Relaxed structures from a DFT study of MoO2Cl2 adsorbed on a free monolayer of MoS2

They can include metastable forms and reference structures, such as a clean host or a free molecule. Learned potentials proposed many of the starting structures, and made any amorphous part.

A slab (Cl2Mo17O2S32), relaxed in r2SCAN+rVV10 with the first atom held:
53
Lattice="12.6927 0 0 -6.3464 10.9922 0 0 0 24" pbc="T T F"
S 1.587 0.916 5
S 4.758 0.919 4.994
S 7.932 0.917 4.994
S 11.107 0.916 4.995
S 0 3.662 4.991
S 3.175 3.661 4.994
S 6.346 3.663 4.995
S 9.518 3.663 4.993
S -1.586 6.412 4.989
S 1.588 6.412 4.991
S 4.76 6.411 4.994
S 7.931 6.411 4.993
S -3.175 9.161 4.991
S 0.001 9.161 4.991
S 3.174 9.161 4.993
S 6.347 9.16 4.995
Mo 9.519 1.832 6.549
Mo -1.587 4.581 6.545
Mo 1.588 4.58 6.545
Mo 7.933 4.58 6.55
Mo -3.173 7.327 6.545
Mo 0 7.328 6.545
Mo 3.174 7.328 6.548
Mo 6.346 7.327 6.549
Mo -1.586 10.077 6.545
Mo 1.587 10.076 6.548
Mo 4.76 10.076 6.549
Mo -0.002 1.833 6.552
Mo 3.175 1.833 6.555
Mo 6.346 1.832 6.551
Mo 4.759 4.579 6.551
Mo -4.76 10.073 6.552
S 1.584 0.914 8.106
S 4.762 0.913 8.107
S 7.933 0.915 8.105
S 11.103 0.915 8.106
S 0 3.671 8.099
S 3.171 3.667 8.107
S 6.346 3.664 8.107
S 9.521 3.665 8.104
S -1.586 6.412 8.101
S 1.586 6.412 8.102
S 4.759 6.412 8.105
S 7.934 6.412 8.104
S -3.167 9.156 8.099
S 0 9.159 8.102
S 3.173 9.16 8.104
S 6.344 9.158 8.106
O 3.16 1.825 10.913
Cl -0.05 2.132 11.319
Cl -4.524 9.883 11.319
Mo 1.902 1.098 11.753
O 2.246 1.297 13.379

A slab (Cl2Mo17O2S32), relaxed in r2SCAN+rVV10 with the first atom held:
53
Lattice="12.6927 0 0 -6.3464 10.9922 0 0 0 24" pbc="T T F"
S 1.587 0.916 5
S 4.762 0.917 5.001
S 7.934 0.916 5.003
S 11.106 0.915 5.002
S 0 3.665 5.001
S 3.174 3.664 5
S 6.347 3.663 5.001
S 9.52 3.663 5.002
S -1.586 6.412 5
S 1.587 6.413 5.001
S 4.76 6.413 5.001
S 7.933 6.412 5.001
S -3.172 9.161 5
S 0.002 9.161 5.002
S 3.174 9.162 5.003
S 6.347 9.16 5.003
Mo 0 1.833 6.555
Mo 3.174 1.833 6.555
Mo 6.347 1.832 6.558
Mo 9.52 1.832 6.558
Mo -1.586 4.581 6.556
Mo 1.587 4.58 6.556
Mo 4.76 4.58 6.556
Mo 7.933 4.579 6.556
Mo -3.171 7.328 6.555
Mo 0 7.328 6.556
Mo 3.173 7.329 6.556
Mo 6.347 7.327 6.557
Mo -4.758 10.077 6.556
Mo -1.585 10.077 6.556
Mo 1.587 10.076 6.559
Mo 4.761 10.076 6.559
S 1.587 0.919 8.109
S 4.76 0.916 8.113
S 7.933 0.916 8.114
S 11.108 0.917 8.114
S 0 3.665 8.111
S 3.174 3.664 8.111
S 6.347 3.665 8.113
S 9.52 3.666 8.113
S -1.586 6.413 8.112
S 1.586 6.412 8.112
S 4.759 6.411 8.11
S 7.935 6.411 8.109
S -3.17 9.16 8.108
S 0 9.16 8.113
S 3.174 9.159 8.114
S 6.349 9.16 8.114
O -3.26 7.379 10.976
Cl 6.241 7.106 11.382
Cl -4.539 10.316 11.385
Mo -4.494 8.114 11.845
O -4.134 7.898 13.466

A slab (Cl2Mo17O2S32), relaxed in r2SCAN+rVV10 with the first atom held:
53
Lattice="12.6927 0 0 -6.3464 10.9922 0 0 0 24" pbc="T T F"
S 1.587 0.916 5
S 4.762 0.916 4.997
S 7.935 0.916 4.997
S 11.107 0.917 4.997
S -0.001 3.664 4.999
S 3.174 3.665 4.997
S 6.349 3.665 4.998
S 9.521 3.665 5
S -1.587 6.412 5.001
S 1.586 6.412 4.998
S 4.761 6.413 4.997
S 7.935 6.412 5
S -3.173 9.159 4.999
S 0 9.159 4.998
S 3.173 9.16 4.997
S 6.348 9.16 4.997
Mo -0.002 1.833 6.555
Mo 3.177 1.834 6.552
Mo 6.348 1.832 6.552
Mo 9.521 1.832 6.553
Mo -1.585 4.58 6.556
Mo 1.587 4.58 6.553
Mo 4.761 4.581 6.552
Mo 7.934 4.58 6.555
Mo -3.172 7.329 6.556
Mo 0.001 7.328 6.555
Mo 3.174 7.328 6.553
Mo 6.347 7.329 6.553
Mo -4.759 10.074 6.555
Mo -1.586 10.076 6.553
Mo 1.587 10.076 6.553
Mo 4.761 10.076 6.55
S 1.59 0.918 8.1
S 4.763 0.915 8.107
S 7.934 0.916 8.108
S 11.105 0.914 8.109
S 0.002 3.664 8.112
S 3.174 3.667 8.107
S 6.347 3.664 8.109
S 9.52 3.663 8.111
S -1.585 6.412 8.112
S 1.588 6.412 8.109
S 4.761 6.413 8.108
S 7.933 6.413 8.111
S -3.172 9.161 8.112
S 0.001 9.161 8.109
S 3.175 9.161 8.107
S 6.344 9.16 8.108
O 0.032 1.601 10.969
O -4.978 10.239 10.978
Cl 3.254 1.874 11.342
Mo 1.316 0.775 11.667
Cl 0.928 0.564 13.871
